Relaxed structures: AgGa4AlSe8

In AgGa4AlSe8, every Se atom was replaced by S or Te. Each began in the structure of AgGa4AlSe8, and the atoms and the lattice relaxed within its symmetry.

AgGa4AlSe8 (P-42m), relaxed in HSE06 (our DFT code):
{"group": "P-42m", "cell": {"a": 5.487, "c": 11.784}, "sites": [["Ag", "1a", 0, 0, 0], ["Al", "1b", 0.5, 0.5, 0.5], ["Ga", "4m", 0, 0.5, 0.2595], ["Se", "4n", 0.2372, 0.2372, 0.391], ["Se", "4n", 0.2662, 0.2662, 0.8582]]}

AgGa4AlSe8 (P-42m), relaxed in LDA (GPAW):
{"group": "P-42m", "cell": {"a": 5.406, "c": 11.189}, "sites": [["Ag", "1a", 0, 0, 0], ["Al", "1b", 0.5, 0.5, 0.5], ["Ga", "4m", 0, 0.5, 0.2526], ["Se", "4n", 0.2292, 0.2292, 0.3911], ["Se", "4n", 0.2768, 0.2768, 0.8731]]}

AgGa4AlSe8 (P-42m), relaxed in TM (VASP):
{"group": "P-42m", "cell": {"a": 5.443, "c": 11.413}, "sites": [["Ag", "1a", 0, 0, 0], ["Al", "1b", 0.5, 0.5, 0.5], ["Ga", "4m", 0, 0.5, 0.2544], ["Se", "4n", 0.2325, 0.2325, 0.3907], ["Se", "4n", 0.2747, 0.2747, 0.8678]]}

AgGa4AlSe8 (P-42m), relaxed in HISS+SOC (our DFT code):
{"group": "P-42m", "cell": {"a": 5.45, "c": 11.745}, "sites": [["Ag", "1a", 0, 0, 0], ["Al", "1b", 0.5, 0.5, 0.5], ["Ga", "4m", 0, 0.5, 0.26], ["Se", "4n", 0.2375, 0.2375, 0.3906], ["Se", "4n", 0.2659, 0.2659, 0.8569]]}

AgGa4AlS8 (P-42m), relaxed in PBEsol (our DFT code):
{"group": "P-42m", "cell": {"a": 5.173, "c": 11.042}, "sites": [["Ag", "1a", 0, 0, 0], ["Al", "1b", 0.5, 0.5, 0.5], ["Ga", "4m", 0, 0.5, 0.2578], ["S", "4n", 0.2371, 0.2371, 0.3905], ["S", "4n", 0.2669, 0.2669, 0.8603]]}

AgGa4AlS8 (P-42m), relaxed in r2SCAN (our DFT code):
{"group": "P-42m", "cell": {"a": 5.202, "c": 11.283}, "sites": [["Ag", "1a", 0, 0, 0], ["Al", "1b", 0.5, 0.5, 0.5], ["Ga", "4m", 0, 0.5, 0.2607], ["S", "4n", 0.242, 0.242, 0.39], ["S", "4n", 0.262, 0.262, 0.8537]]}

AgGa4AlS8 (P-42m), relaxed in r2SCAN+SOC (our DFT code):
{"group": "P-42m", "cell": {"a": 5.201, "c": 11.279}, "sites": [["Ag", "1a", 0, 0, 0], ["Al", "1b", 0.5, 0.5, 0.5], ["Ga", "4m", 0, 0.5, 0.2606], ["S", "4n", 0.242, 0.242, 0.39], ["S", "4n", 0.262, 0.262, 0.8538]]}

AgGa4AlTe8 (P-42m), relaxed in PBEsol (our DFT code):
{"group": "P-42m", "cell": {"a": 5.914, "c": 12.08}, "sites": [["Ag", "1a", 0, 0, 0], ["Al", "1b", 0.5, 0.5, 0.5], ["Ga", "4m", 0, 0.5, 0.2496], ["Te", "4n", 0.2276, 0.2276, 0.3886], ["Te", "4n", 0.2743, 0.2743, 0.8787]]}

AgGa4AlTe8 (P-42m), relaxed in r2SCAN (our DFT code):
{"group": "P-42m", "cell": {"a": 5.967, "c": 12.401}, "sites": [["Ag", "1a", 0, 0, 0], ["Al", "1b", 0.5, 0.5, 0.5], ["Ga", "4m", 0, 0.5, 0.2522], ["Te", "4n", 0.2335, 0.2335, 0.3875], ["Te", "4n", 0.2686, 0.2686, 0.8715]]}

AgGa4AlTe8 (P-42m), relaxed in LDA (GPAW):
{"group": "P-42m", "cell": {"a": 5.849, "c": 11.891}, "sites": [["Ag", "1a", 0, 0, 0], ["Al", "1b", 0.5, 0.5, 0.5], ["Ga", "4m", 0, 0.5, 0.2484], ["Te", "4n", 0.226, 0.226, 0.3885], ["Te", "4n", 0.2754, 0.2754, 0.8811]]}

AgGa4AlTe8 (P-42m), relaxed in r2SCAN+SOC (our DFT code):
{"group": "P-42m", "cell": {"a": 5.971, "c": 12.406}, "sites": [["Ag", "1a", 0, 0, 0], ["Al", "1b", 0.5, 0.5, 0.5], ["Ga", "4m", 0, 0.5, 0.2522], ["Te", "4n", 0.2336, 0.2336, 0.3874], ["Te", "4n", 0.2685, 0.2685, 0.8716]]}

AgGa4AlTe8 (P-42m), relaxed in HISS+SOC (our DFT code):
{"group": "P-42m", "cell": {"a": 5.932, "c": 12.402}, "sites": [["Ag", "1a", 0, 0, 0], ["Al", "1b", 0.5, 0.5, 0.5], ["Ga", "4m", 0, 0.5, 0.2539], ["Te", "4n", 0.234, 0.234, 0.3878], ["Te", "4n", 0.268, 0.268, 0.8684]]}

AgGa4AlS8 (P-42m), held on the lattice of AgGa4AlSe8, relaxed in HSE06 (our DFT code):
{"group": "P-42m", "cell": {"a": 5.487, "c": 11.785}, "sites": [["Ag", "1a", 0, 0, 0], ["Al", "1b", 0.5, 0.5, 0.5], ["Ga", "4m", 0, 0.5, 0.2704], ["S", "4n", 0.2432, 0.2432, 0.8349], ["S", "4n", 0.2559, 0.2559, 0.391]]}

AgGa4AlS8 (P-42m), held on the lattice of AgGa4AlSe8, relaxed in PBEsol (our DFT code):
{"group": "P-42m", "cell": {"a": 5.448, "c": 11.406}, "sites": [["Ag", "1a", 0, 0, 0], ["Al", "1b", 0.5, 0.5, 0.5], ["Ga", "4m", 0, 0.5, 0.2642], ["S", "4n", 0.2473, 0.2473, 0.8465], ["S", "4n", 0.2509, 0.2509, 0.3896]]}

AgGa4AlS8 (P-42m), held on the lattice of AgGa4AlSe8, relaxed in r2SCAN (our DFT code):
{"group": "P-42m", "cell": {"a": 5.478, "c": 11.685}, "sites": [["Ag", "1a", 0, 0, 0], ["Al", "1b", 0.5, 0.5, 0.5], ["Ga", "4m", 0, 0.5, 0.2681], ["S", "4n", 0.2447, 0.2447, 0.8387], ["S", "4n", 0.2547, 0.2547, 0.3902]]}

AgGa4AlS8 (P-42m), held on the lattice of AgGa4AlSe8, relaxed in r2SCAN+SOC (our DFT code):
{"group": "P-42m", "cell": {"a": 5.479, "c": 11.682}, "sites": [["Ag", "1a", 0, 0, 0], ["Al", "1b", 0.5, 0.5, 0.5], ["Ga", "4m", 0, 0.5, 0.2681], ["S", "4n", 0.2447, 0.2447, 0.8387], ["S", "4n", 0.2547, 0.2547, 0.3902]]}

AgGa4AlS8 (P-42m), held on the lattice of AgGa4AlSe8, relaxed in TM (VASP):
{"group": "P-42m", "cell": {"a": 5.446, "c": 11.552}, "sites": [["Ag", "1a", 0, 0, 0], ["Al", "1b", 0.5, 0.5, 0.5], ["Ga", "4m", 0, 0.5, 0.259], ["S", "4n", 0.2516, 0.2516, 0.8493], ["S", "4n", 0.2533, 0.2533, 0.3861]]}
